Relaxed structures from a DFT study of an O vacancy holding one H in amorphous InGaZnO4 of low density (5.53 g/cm³)

They can include metastable forms and reference structures, such as a clean host or a free molecule. Learned potentials proposed many of the starting structures, and made any amorphous part.

A periodic cell (Ga24HIn24O95Zn24, charge -1), relaxed in HSE06:
168
Lattice="13.2654 0 0 0 13.2654 0 0 0 13.2654" pbc="T T T"
In 7.653 1.761 0.073
O 2.923 5.583 0.067
Ga 2.778 1.663 0.221
O 11.426 2.982 0.221
Zn 13.168 2.135 0.695
Zn 10.38 9.502 0.757
O 5.592 4.177 0.858
O 6.751 8.736 0.895
O 6.226 0.521 1.034
O 3.709 8.538 0.991
O 8.73 10.764 1.051
O 1.927 0.408 1.336
O 8.012 5.789 1.266
Zn 10.014 5.991 1.305
O 4.176 11.975 1.257
In 10.073 12.405 1.332
In 5.088 10.008 1.417
Ga 2.329 11.854 1.387
Zn 3.785 4.624 1.537
O 3.192 2.804 1.583
O 8.243 2.843 1.762
Ga 7.142 4.3 1.811
O 9.461 7.845 1.849
O 12.158 12.549 1.756
Zn 10.279 3.067 1.875
Ga 7.601 7.47 1.869
O 11.236 9.856 2.477
Ga 5.427 13.065 2.508
O 10.248 1.278 2.638
O 10.775 4.798 2.628
Zn 3.407 7.701 2.649
O 0.18 2.143 2.666
O 1.465 10.998 2.738
O 4.043 5.897 2.946
Zn 8.058 10.771 2.884
O 6.159 11.272 2.976
In 2.33 1.665 3.06
Zn 12.733 10.933 3.076
In 12.103 0.716 3.383
O 6.604 7.335 3.425
Ga 10.173 8.669 3.359
O 4.007 9.812 3.417
O 9.243 12.247 3.369
O 3.958 0.402 3.575
O 6.731 4.507 3.651
In 8.53 0.928 3.867
O 6.496 0.626 3.959
Ga 5.533 5.932 3.976
O 2.192 7.985 4.098
O 8.635 9.353 4.058
Ga 2.084 9.868 4.102
Ga 11.074 5.613 4.213
O 11.28 7.462 4.198
Zn 0.05 3.241 4.524
Ga 5.228 10.637 4.512
O 1.961 2.925 4.601
O 12.246 12.316 4.571
O 0.181 9.911 4.738
O 9.005 2.718 4.946
Ga 8.067 4.295 4.923
Zn 7.299 8.322 4.944
O 9.374 5.64 5.01
Zn 10.342 11.834 5.008
Ga 5.014 0.505 5.122
O 11.954 1.972 5.145
O 12.524 4.935 5.158
O 2.423 10.859 5.631
O 4.845 6.199 5.65
In 2.934 7.037 5.738
In 12.141 8.641 5.712
O 5.8 9.387 5.74
O 5.045 12.024 5.746
O 9.473 0.21 5.876
Ga 10.38 1.892 5.991
O 10.741 10.232 5.954
In 0.43 11.657 6.067
O 4.532 1.912 6.169
In 2.977 3.408 6.32
O 2.026 5.29 6.404
O 7.219 4.515 6.505
Ga 0.204 5.597 6.626
O 0.27 7.414 6.618
O 7.678 7.396 6.631
Ga 9.274 6.502 6.688
O 10.628 7.685 7.125
In 3.829 10.752 7.106
Zn 5.844 5.63 7.296
O 2.989 8.447 7.262
O 1.536 2.445 7.429
O 7.156 1.831 7.544
Zn 8.534 0.436 7.626
Ga 5.446 2.415 7.737
O 9.789 5.096 7.74
In 6.406 8.746 7.685
In 9.987 9.547 7.714
O 13.139 10.279 7.673
O 9.981 2.114 7.782
O 4.51 4.076 7.798
Zn 1.062 8.779 7.78
In 1.224 0.4 7.913
In 8.38 3.529 7.957
O 8.036 9.965 8.01
O 2.933 12.233 8.177
O 12.988 4.858 8.266
O 5.504 7.063 8.667
O 4.897 9.856 8.662
Ga 0.694 3.351 8.806
H 12.528 12.652 9.045
O 4.849 1.532 9.195
In 3.478 7.832 9.233
Ga 12.527 11.094 9.239
O 7.945 12.84 9.247
In 11.061 5.472 9.287
O 12.976 1.916 9.403
O 7.208 4.199 9.419
O 10.802 10.395 9.398
Zn 11.043 2.139 9.482
Zn 3.8 4.609 9.538
O 1.455 8.484 9.615
Zn 7.917 10.856 9.642
Zn 6.26 0.429 9.76
O 2.149 3.43 9.938
Ga 3.175 12.356 9.97
O 2.016 0.512 10.062
O 2.771 6.123 10.289
O 11.699 7.187 10.313
Zn 3.542 1.981 10.515
O 10.935 3.822 10.487
O 9.194 6.158 10.532
O 4.977 12.315 10.514
Zn 6.205 7.405 10.594
O 10.163 0.899 10.659
O 6.969 9.247 10.701
In 0.495 7.056 10.753
In 5.032 10.202 10.818
O 2.937 10.722 10.811
Ga 7.937 4.885 10.91
O 13.141 10.792 10.977
Zn 0.595 1.37 11.076
O 4.405 8.218 11.125
Ga 8.728 13.177 11.141
O 4.272 3.803 11.347
Zn 10.507 10.411 11.284
O 8.696 11.333 11.346
O 7.038 0.596 11.639
O 0.217 5.202 11.562
O 6.488 5.881 11.635
Ga 10.305 7.149 11.614
Ga 1.436 10.024 11.579
In 2.108 4.436 11.826
O 3.859 0.991 12.232
O 7.47 3.529 12.189
Zn 11.754 4.469 12.191
O 9.73 8.785 12.236
Zn 10.869 1.488 12.347
Ga 5.736 4.319 12.302
O 1.33 8.31 12.259
O 12.714 0.719 12.486
O 1.388 2.563 12.621
In 3.199 7.452 12.62
In 5.331 12.857 12.639
In 7.746 9.866 12.651
O 5.793 10.81 12.747
O 10.913 6.068 12.929
O 11.074 11.112 12.982
In 12.874 12.018 13.013
O 9.321 0.474 13.141
O 1.462 11.181 13.15

A periodic cell (Ga24HIn24O95Zn24, charge +1), relaxed in r2SCAN:
168
Lattice="13.2654 0 0 0 13.2654 0 0 0 13.2654" pbc="T T T"
In 7.665 1.753 0.087
O 2.967 5.593 0.056
Ga 2.789 1.669 0.243
O 11.404 3.008 0.211
Zn 13.151 2.192 0.679
Zn 10.369 9.439 0.746
O 6.708 8.668 0.848
O 5.578 4.16 0.885
O 3.656 8.619 1.01
O 8.71 10.715 1.047
O 6.254 0.514 1.052
O 8.026 5.738 1.301
Zn 10.012 6.004 1.29
O 4.193 12.005 1.26
In 10.091 12.311 1.286
O 1.911 0.43 1.366
In 5.115 10.02 1.428
Ga 2.354 11.88 1.45
O 3.17 2.842 1.594
Zn 3.787 4.651 1.571
O 12.179 12.521 1.743
Ga 7.134 4.258 1.844
O 8.233 2.763 1.877
Zn 10.314 3.123 1.878
Ga 7.581 7.438 1.853
O 9.44 7.848 1.856
O 11.173 9.924 2.469
Ga 5.438 13.068 2.521
O 10.827 4.835 2.598
O 0.16 2.231 2.658
Zn 3.413 7.765 2.672
O 10.377 1.43 2.769
O 1.461 11.063 2.796
Zn 8.065 10.82 2.889
O 4.003 5.936 2.972
O 6.167 11.273 2.981
In 2.377 1.655 3.08
Zn 12.722 10.919 3.075
In 12.192 0.685 3.307
O 9.236 12.344 3.298
O 6.579 7.349 3.413
Ga 10.137 8.708 3.366
O 3.983 9.85 3.448
O 3.963 0.372 3.602
In 8.504 1.072 3.692
O 6.705 4.496 3.674
O 6.499 0.644 3.96
Ga 5.521 5.939 3.98
O 2.165 8.01 4.098
O 8.613 9.412 4.079
Ga 2.069 9.896 4.14
Zn 0.109 3.448 4.247
Ga 11.038 5.661 4.186
O 11.264 7.499 4.174
Ga 5.248 10.639 4.522
O 1.925 2.906 4.6
O 12.239 12.389 4.608
O 0.143 9.933 4.707
O 9.035 2.771 4.934
Ga 8.049 4.332 4.949
Zn 7.289 8.331 4.921
O 9.343 5.687 4.982
Zn 10.286 11.885 4.961
Ga 5.04 0.516 5.141
O 12.493 4.913 5.093
O 12.019 2.004 5.353
O 4.848 6.191 5.663
In 2.9 6.946 5.672
In 12.13 8.646 5.714
O 2.339 10.829 5.734
O 5.789 9.385 5.754
O 5.054 12.03 5.76
O 9.436 0.208 5.88
O 10.734 10.297 5.906
H 12.649 1.684 6.021
Ga 10.262 1.882 6.021
In 0.328 11.618 6.127
O 4.524 1.904 6.192
In 2.946 3.344 6.345
O 1.997 5.212 6.387
O 7.192 4.492 6.531
O 0.301 7.335 6.475
Ga 0.176 5.529 6.597
O 7.696 7.417 6.604
Ga 9.291 6.532 6.677
O 10.65 7.71 7.119
In 3.856 10.794 7.109
Zn 5.835 5.617 7.298
O 3.014 8.356 7.252
O 1.442 2.374 7.406
Zn 8.481 0.386 7.608
O 7.144 1.816 7.559
Zn 1.154 8.686 7.57
O 13.063 10.108 7.554
O 9.78 5.092 7.699
In 6.465 8.757 7.679
In 10.005 9.608 7.683
O 9.972 2.11 7.817
Ga 5.443 2.434 7.761
O 4.478 4.082 7.809
In 8.367 3.528 7.997
O 8.053 10.048 7.985
In 1.175 0.35 8.056
O 12.945 4.813 8.242
O 2.929 12.256 8.2
O 5.604 7.038 8.671
O 4.871 9.798 8.663
Ga 0.649 3.316 8.805
O 4.825 1.532 9.207
In 3.644 7.832 9.16
In 11.031 5.474 9.268
O 7.929 12.838 9.256
O 12.966 1.832 9.412
Ga 12.798 9.999 9.406
Zn 11.027 2.129 9.5
O 7.177 4.151 9.474
Zn 3.689 4.651 9.491
O 0.859 8.653 9.495
O 10.958 10.114 9.462
Zn 7.886 10.86 9.652
Zn 6.256 0.455 9.764
O 2.111 3.434 9.933
Ga 3.186 12.348 9.998
O 2.018 0.499 10.135
O 2.611 6.247 10.07
O 11.686 7.173 10.315
Zn 3.549 2.012 10.531
O 10.929 3.811 10.481
O 9.162 6.156 10.508
O 4.986 12.311 10.524
Zn 6.295 7.383 10.599
O 10.194 0.86 10.672
In 0.513 7.001 10.707
O 6.99 9.24 10.661
In 5.051 10.188 10.831
O 2.953 10.662 10.766
Ga 7.938 4.863 10.945
O 13.256 10.891 10.963
Zn 0.589 1.375 11.117
O 4.445 8.171 11.104
Ga 8.727 13.176 11.13
O 4.239 3.885 11.313
Zn 10.49 10.432 11.274
O 8.712 11.328 11.337
O 7.048 0.601 11.638
O 0.217 5.173 11.58
Ga 10.282 7.147 11.594
O 6.506 5.887 11.684
Ga 1.499 10.076 11.697
In 2.1 4.411 11.869
O 3.894 1.045 12.248
Zn 11.734 4.479 12.176
O 1.402 8.305 12.161
O 9.707 8.775 12.233
O 7.464 3.535 12.252
Ga 5.712 4.335 12.324
Zn 10.851 1.505 12.357
O 12.698 0.75 12.52
O 1.384 2.554 12.638
In 3.253 7.477 12.649
In 7.749 9.823 12.644
In 5.342 12.862 12.65
O 5.809 10.802 12.75
O 10.897 6.068 12.914
O 11.107 11.061 12.969
In 12.888 12.037 12.99
O 9.343 0.469 13.178
O 1.498 11.217 13.199

A periodic cell (Ga24HIn24O95Zn24, charge +1), relaxed in HSE06:
168
Lattice="13.2654 0 0 0 13.2654 0 0 0 13.2654" pbc="T T T"
O 2.984 5.606 0.029
In 7.663 1.743 0.098
Ga 2.789 1.664 0.241
O 11.413 3.001 0.23
Zn 13.158 2.187 0.679
Zn 10.373 9.423 0.729
O 5.574 4.177 0.886
O 6.709 8.692 0.855
O 6.237 0.516 1.043
O 3.67 8.608 1.006
O 8.713 10.705 1.038
O 8.012 5.756 1.284
Zn 10.003 6.012 1.293
O 4.187 11.991 1.265
In 10.084 12.284 1.267
O 1.931 0.431 1.376
In 5.105 10.022 1.425
Ga 2.349 11.878 1.45
O 3.158 2.848 1.582
Zn 3.782 4.662 1.56
O 12.15 12.532 1.727
O 8.234 2.782 1.85
Ga 7.138 4.269 1.83
Ga 7.577 7.449 1.846
Zn 10.307 3.125 1.89
O 9.434 7.854 1.853
O 11.197 9.905 2.449
Ga 5.447 13.066 2.518
O 10.81 4.849 2.604
O 0.164 2.198 2.668
Zn 3.398 7.758 2.666
O 1.466 11.05 2.795
O 10.377 1.482 2.867
Zn 8.072 10.827 2.887
O 4.012 5.94 2.965
O 6.168 11.275 2.976
In 2.393 1.663 3.071
Zn 12.732 10.908 3.078
In 12.178 0.673 3.296
Ga 10.151 8.709 3.349
O 9.258 12.346 3.283
O 6.594 7.354 3.411
O 3.987 9.856 3.445
O 3.985 0.399 3.59
In 8.522 1.048 3.75
O 6.722 4.519 3.665
O 6.518 0.637 3.959
Ga 5.527 5.95 3.968
O 2.179 8.015 4.112
O 8.64 9.422 4.07
Ga 2.079 9.897 4.148
Ga 11.051 5.669 4.186
O 11.267 7.507 4.176
Zn 0.115 3.421 4.255
Ga 5.246 10.646 4.515
O 1.938 2.889 4.597
O 12.263 12.39 4.599
O 0.153 9.934 4.725
Ga 8.056 4.347 4.946
Zn 7.312 8.346 4.912
O 9.01 2.773 4.971
O 9.369 5.678 5.004
Zn 10.31 11.89 4.966
Ga 5.051 0.531 5.131
O 12.501 4.907 5.079
O 12.027 1.997 5.383
O 4.84 6.201 5.644
In 2.899 6.942 5.676
In 12.126 8.654 5.713
O 5.818 9.409 5.741
O 2.359 10.826 5.739
O 5.05 12.042 5.745
O 9.439 0.221 5.869
O 10.751 10.31 5.931
H 12.644 1.646 6.04
Ga 10.269 1.893 6.022
In 0.346 11.616 6.131
O 4.525 1.911 6.186
In 2.944 3.342 6.336
O 1.992 5.207 6.354
O 7.207 4.531 6.527
O 0.266 7.327 6.483
Ga 0.174 5.522 6.585
O 7.708 7.437 6.598
Ga 9.293 6.539 6.685
O 10.638 7.733 7.103
In 3.866 10.836 7.111
Zn 5.814 5.622 7.276
O 2.989 8.312 7.268
O 1.474 2.366 7.414
O 7.135 1.838 7.523
Zn 8.465 0.415 7.603
Zn 1.13 8.65 7.598
O 13.093 10.129 7.564
O 9.769 5.112 7.73
In 6.462 8.767 7.657
In 10.004 9.611 7.685
O 9.961 2.119 7.815
Ga 5.435 2.435 7.761
O 4.466 4.081 7.805
In 1.19 0.35 8.041
In 8.363 3.539 7.971
O 8.059 10.023 8.007
O 12.942 4.786 8.218
O 2.949 12.277 8.204
O 4.866 9.803 8.639
O 5.617 7.055 8.658
Ga 0.643 3.298 8.792
In 3.66 7.813 9.146
O 4.831 1.541 9.211
In 11.037 5.436 9.284
O 7.921 12.847 9.252
O 12.972 1.801 9.378
Ga 12.797 10.025 9.402
Zn 11.031 2.105 9.497
O 7.2 4.081 9.482
Zn 3.654 4.642 9.489
O 0.814 8.652 9.514
O 10.96 10.116 9.453
Zn 7.865 10.868 9.651
Zn 6.25 0.459 9.786
O 2.08 3.439 9.945
O 2.603 6.258 10.045
Ga 3.189 12.355 10.002
O 2.023 0.499 10.125
O 11.677 7.129 10.321
Zn 3.547 2.01 10.536
O 11.022 3.787 10.489
O 9.168 6.093 10.541
O 4.986 12.303 10.528
Zn 6.282 7.389 10.601
O 10.178 0.869 10.688
In 0.502 7.014 10.728
O 6.966 9.253 10.679
In 5.033 10.185 10.827
O 2.949 10.679 10.779
Ga 7.911 4.833 10.947
O 13.26 10.912 10.958
Zn 0.586 1.366 11.101
O 4.424 8.176 11.092
Ga 8.719 13.174 11.114
O 4.215 3.872 11.319
Zn 10.47 10.413 11.266
O 8.706 11.33 11.333
O 0.242 5.217 11.642
O 6.476 5.863 11.649
Ga 10.273 7.124 11.595
O 7.053 0.585 11.654
Ga 1.49 10.094 11.698
In 2.094 4.407 11.878
Zn 11.753 4.489 12.204
O 1.404 8.323 12.161
O 9.69 8.758 12.217
O 3.889 1.024 12.253
O 7.43 3.515 12.258
Ga 5.689 4.326 12.326
Zn 10.853 1.495 12.376
O 12.704 0.74 12.51
O 1.388 2.548 12.635
In 3.24 7.491 12.645
In 7.736 9.834 12.643
O 5.792 10.803 12.746
In 5.339 12.855 12.652
O 10.904 6.079 12.926
O 11.11 11.048 12.957
In 12.872 12.037 12.984
O 9.345 0.474 13.21
O 1.472 11.222 13.208

A periodic cell (Ga24HIn24O95Zn24, charge +1), relaxed in r2SCAN:
168
Lattice="13.2654 0 0 0 13.2654 0 0 0 13.2654" pbc="T T T"
In 7.617 1.79 0.039
O 2.984 5.594 0.069
O 1.445 11.17 0.12
O 11.38 2.977 0.204
Ga 2.783 1.678 0.255
Zn 13.128 2.173 0.712
Zn 10.411 9.551 0.718
O 6.705 8.718 0.813
O 5.552 4.174 0.855
O 6.219 0.541 1.026
O 3.663 8.636 0.988
O 8.728 10.771 1.084
O 7.98 5.772 1.216
Zn 9.975 5.966 1.302
O 4.194 12.01 1.286
In 10.037 12.46 1.33
O 1.915 0.441 1.369
In 5.118 10.046 1.415
Ga 2.365 11.915 1.549
O 3.166 2.857 1.599
Zn 3.787 4.663 1.604
O 8.209 2.838 1.758
Zn 10.225 3.053 1.839
Ga 7.11 4.296 1.8
Ga 7.554 7.455 1.79
O 9.405 7.854 1.784
O 12.142 12.556 1.777
O 11.29 9.812 2.431
Ga 5.427 13.09 2.508
O 10.204 1.246 2.569
O 10.741 4.757 2.602
O 0.153 2.199 2.667
Zn 3.405 7.799 2.659
Zn 8.095 10.756 2.933
O 1.45 11.129 2.899
O 4.035 5.984 2.974
O 6.194 11.267 2.983
In 2.308 1.703 3.085
Zn 12.717 10.956 3.059
Ga 10.173 8.628 3.26
In 12.074 0.758 3.359
O 6.617 7.402 3.393
O 9.265 12.227 3.421
O 3.98 9.871 3.454
O 3.934 0.405 3.582
O 6.71 4.532 3.633
In 8.513 0.913 3.866
O 6.473 0.62 3.972
Ga 5.562 5.986 3.977
O 11.275 7.403 4.081
O 2.173 8.031 4.112
Ga 11.044 5.556 4.19
O 8.79 9.412 4.173
Ga 2.079 9.914 4.173
Zn 0.026 3.256 4.537
Ga 5.254 10.665 4.519
O 12.202 12.341 4.535
O 1.932 2.967 4.619
O 0.151 9.92 4.779
O 9.004 2.708 4.921
Ga 8.045 4.276 4.901
Zn 7.365 8.352 4.903
O 9.342 5.634 4.973
Ga 4.986 0.533 5.128
O 11.941 1.967 5.146
Zn 10.329 11.817 5.063
O 12.481 4.923 5.181
In 12.066 8.593 5.579
O 4.903 6.207 5.672
In 2.978 6.976 5.658
O 5.86 9.414 5.719
O 2.338 10.906 5.72
O 5.017 12.046 5.779
O 9.454 0.202 5.899
Ga 10.364 1.891 5.994
In 0.293 11.716 6.027
O 4.513 1.934 6.181
O 11.079 10.442 6.221
In 2.958 3.429 6.338
O 2.001 5.317 6.426
O 7.188 4.455 6.482
O 0.216 7.426 6.53
Ga 0.173 5.603 6.63
Ga 9.267 6.501 6.643
O 7.675 7.387 6.582
O 10.607 7.729 7.009
In 3.839 10.783 7.111
O 3.026 8.4 7.245
Zn 5.903 5.609 7.335
O 1.459 2.525 7.438
Zn 8.511 0.419 7.621
O 7.132 1.818 7.621
Zn 1.149 8.7 7.569
Ga 5.43 2.457 7.748
O 9.776 5.113 7.716
In 6.476 8.765 7.65
O 9.97 2.124 7.784
O 4.476 4.114 7.811
In 10.044 9.57 7.758
In 0.992 0.531 7.983
In 8.367 3.532 7.965
O 8.098 10.015 7.99
O 0.455 10.59 7.952
H 1.349 11.083 8.208
O 12.956 4.93 8.307
O 2.585 11.887 8.33
O 5.622 7.067 8.661
O 4.9 9.823 8.65
Ga 0.635 3.416 8.84
In 3.661 7.817 9.145
O 4.774 1.527 9.161
O 7.9 12.834 9.234
In 10.999 5.497 9.303
O 12.96 1.884 9.385
O 7.141 4.311 9.352
Zn 11.008 2.152 9.471
Zn 3.672 4.647 9.501
O 0.792 8.557 9.466
O 11.087 10.128 9.468
Ga 12.902 10.004 9.585
Zn 7.853 10.881 9.632
Zn 6.216 0.449 9.716
O 2.084 3.458 9.977
O 1.989 0.533 10.066
O 2.623 6.258 10.075
Ga 3.062 12.31 10.051
O 11.664 7.182 10.355
Zn 3.517 2.003 10.503
O 10.917 3.815 10.483
O 9.135 6.196 10.53
O 4.903 12.327 10.458
O 10.181 0.86 10.616
Zn 6.311 7.437 10.593
In 0.499 6.956 10.726
O 6.992 9.285 10.667
In 5.042 10.219 10.825
Ga 7.874 4.913 10.89
O 2.946 10.685 10.968
Zn 0.59 1.397 11.11
O 4.447 8.2 11.082
O 0.032 10.843 11.149
Ga 8.706 13.2 11.127
O 4.215 3.873 11.306
Zn 10.511 10.487 11.265
O 8.724 11.345 11.303
O 6.998 0.609 11.592
O 0.203 5.144 11.608
Ga 10.265 7.166 11.636
O 6.45 5.921 11.661
In 2.093 4.395 11.917
Ga 1.531 10.046 11.92
O 7.401 3.537 12.131
O 3.838 1.033 12.225
Zn 11.708 4.466 12.199
O 1.417 8.247 12.184
O 9.73 8.828 12.231
Zn 10.845 1.499 12.308
Ga 5.678 4.355 12.3
O 12.693 0.753 12.495
In 3.299 7.456 12.631
In 7.773 9.893 12.648
In 5.312 12.889 12.617
O 1.365 2.547 12.657
O 5.817 10.853 12.734
O 10.876 6.059 12.933
O 11.057 11.177 12.963
O 9.281 0.489 13.086
In 12.879 12.07 13.074

A periodic cell (Ga24HIn24O95Zn24, charge +1), relaxed in HSE06:
168
Lattice="13.2654 0 0 0 13.2654 0 0 0 13.2654" pbc="T T T"
In 7.61 1.786 0.041
O 3.001 5.606 0.037
O 1.422 11.184 0.123
O 11.392 2.975 0.213
Ga 2.783 1.673 0.254
Zn 13.133 2.169 0.71
Zn 10.41 9.549 0.715
O 5.549 4.191 0.848
O 6.716 8.755 0.839
O 6.206 0.545 1.023
O 3.68 8.626 0.991
O 8.736 10.784 1.076
O 7.968 5.8 1.206
Zn 9.967 5.98 1.302
O 4.187 12.001 1.296
In 10.032 12.463 1.333
O 1.933 0.442 1.381
In 5.109 10.052 1.421
Ga 2.358 11.913 1.549
O 3.152 2.864 1.589
Zn 3.782 4.673 1.588
O 8.213 2.872 1.708
Zn 10.223 3.056 1.841
Ga 7.111 4.316 1.779
Ga 7.557 7.475 1.798
O 9.406 7.864 1.79
O 12.12 12.565 1.773
O 11.307 9.802 2.426
Ga 5.432 13.092 2.509
O 10.19 1.254 2.598
O 10.729 4.771 2.604
O 0.153 2.17 2.671
Zn 3.404 7.79 2.663
Zn 8.095 10.767 2.926
O 1.458 11.109 2.896
O 4.041 5.979 2.972
O 6.189 11.276 2.984
In 2.32 1.711 3.077
Zn 12.724 10.951 3.068
Ga 10.182 8.637 3.258
In 12.06 0.752 3.363
O 6.621 7.397 3.394
O 9.275 12.229 3.422
O 3.989 9.868 3.456
O 3.953 0.43 3.576
O 6.729 4.545 3.62
In 8.523 0.891 3.904
O 6.488 0.619 3.973
Ga 5.566 5.984 3.969
O 11.273 7.418 4.096
O 2.188 8.031 4.128
O 8.786 9.411 4.148
Ga 11.055 5.57 4.184
Ga 2.088 9.909 4.181
Zn 0.023 3.246 4.516
Ga 5.252 10.672 4.519
O 12.226 12.343 4.538
O 1.932 2.939 4.621
O 0.164 9.925 4.809
O 8.993 2.703 4.93
Ga 8.057 4.282 4.89
Zn 7.37 8.358 4.899
O 9.367 5.62 4.991
Ga 4.998 0.545 5.122
O 11.934 1.962 5.145
Zn 10.35 11.821 5.071
O 12.495 4.924 5.155
In 12.073 8.596 5.589
O 4.896 6.214 5.656
In 2.975 6.968 5.666
O 5.879 9.437 5.72
O 2.367 10.901 5.721
O 5.016 12.057 5.772
O 9.46 0.206 5.904
Ga 10.363 1.898 5.995
In 0.335 11.728 6.02
O 4.514 1.935 6.181
O 11.053 10.415 6.212
In 2.954 3.416 6.328
O 1.998 5.301 6.392
O 7.207 4.488 6.47
O 0.199 7.414 6.54
Ga 0.174 5.592 6.614
Ga 9.272 6.503 6.649
O 7.692 7.407 6.579
O 10.605 7.735 7.009
In 3.853 10.815 7.119
Zn 5.885 5.608 7.315
O 3.013 8.361 7.26
O 1.492 2.5 7.447
Zn 8.497 0.444 7.625
O 7.126 1.841 7.585
Zn 1.144 8.664 7.603
In 6.48 8.771 7.636
O 9.764 5.128 7.743
O 9.962 2.14 7.779
Ga 5.423 2.457 7.751
O 4.463 4.109 7.803
In 10.042 9.559 7.758
In 8.361 3.545 7.941
O 0.456 10.584 7.95
In 1.019 0.516 7.972
O 8.106 9.986 8.023
H 1.331 11.066 8.202
O 12.947 4.889 8.27
O 2.605 11.896 8.333
O 4.901 9.823 8.637
O 5.642 7.08 8.652
Ga 0.626 3.388 8.82
In 3.689 7.801 9.134
O 4.786 1.533 9.169
O 7.896 12.842 9.237
O 12.968 1.842 9.349
O 7.147 4.268 9.35
In 11.007 5.468 9.312
Zn 11.016 2.132 9.464
Zn 3.63 4.642 9.491
O 0.738 8.562 9.483
O 11.078 10.129 9.462
Ga 12.889 10.027 9.582
Zn 7.839 10.89 9.637
Zn 6.213 0.447 9.739
O 2.049 3.462 9.985
O 2.609 6.274 10.033
O 2.002 0.531 10.06
Ga 3.073 12.312 10.051
O 11.656 7.143 10.362
Zn 3.517 2.001 10.508
O 11.017 3.796 10.482
O 4.908 12.315 10.465
O 10.163 0.875 10.628
O 9.142 6.138 10.558
Zn 6.303 7.446 10.6
In 0.492 6.975 10.749
O 6.97 9.299 10.694
In 5.027 10.215 10.831
Ga 7.847 4.892 10.886
O 2.946 10.702 10.983
Zn 0.589 1.384 11.094
O 4.428 8.202 11.076
O 0.032 10.865 11.139
Ga 8.705 13.199 11.133
O 4.189 3.866 11.303
Zn 10.492 10.469 11.267
O 8.718 11.348 11.306
O 7.001 0.594 11.61
O 6.424 5.904 11.633
Ga 10.256 7.148 11.637
O 0.231 5.195 11.671
In 2.086 4.389 11.923
Ga 1.52 10.072 11.917
O 7.364 3.519 12.123
O 3.841 1.019 12.235
Zn 11.729 4.48 12.22
O 1.42 8.273 12.184
O 9.714 8.814 12.224
Zn 10.848 1.496 12.319
Ga 5.654 4.349 12.293
O 12.698 0.743 12.487
In 3.284 7.476 12.635
In 5.312 12.884 12.624
O 1.371 2.539 12.652
In 7.764 9.911 12.655
O 5.801 10.856 12.738
O 10.881 6.069 12.942
O 11.06 11.166 12.959
O 9.279 0.494 13.102
In 12.86 12.071 13.077
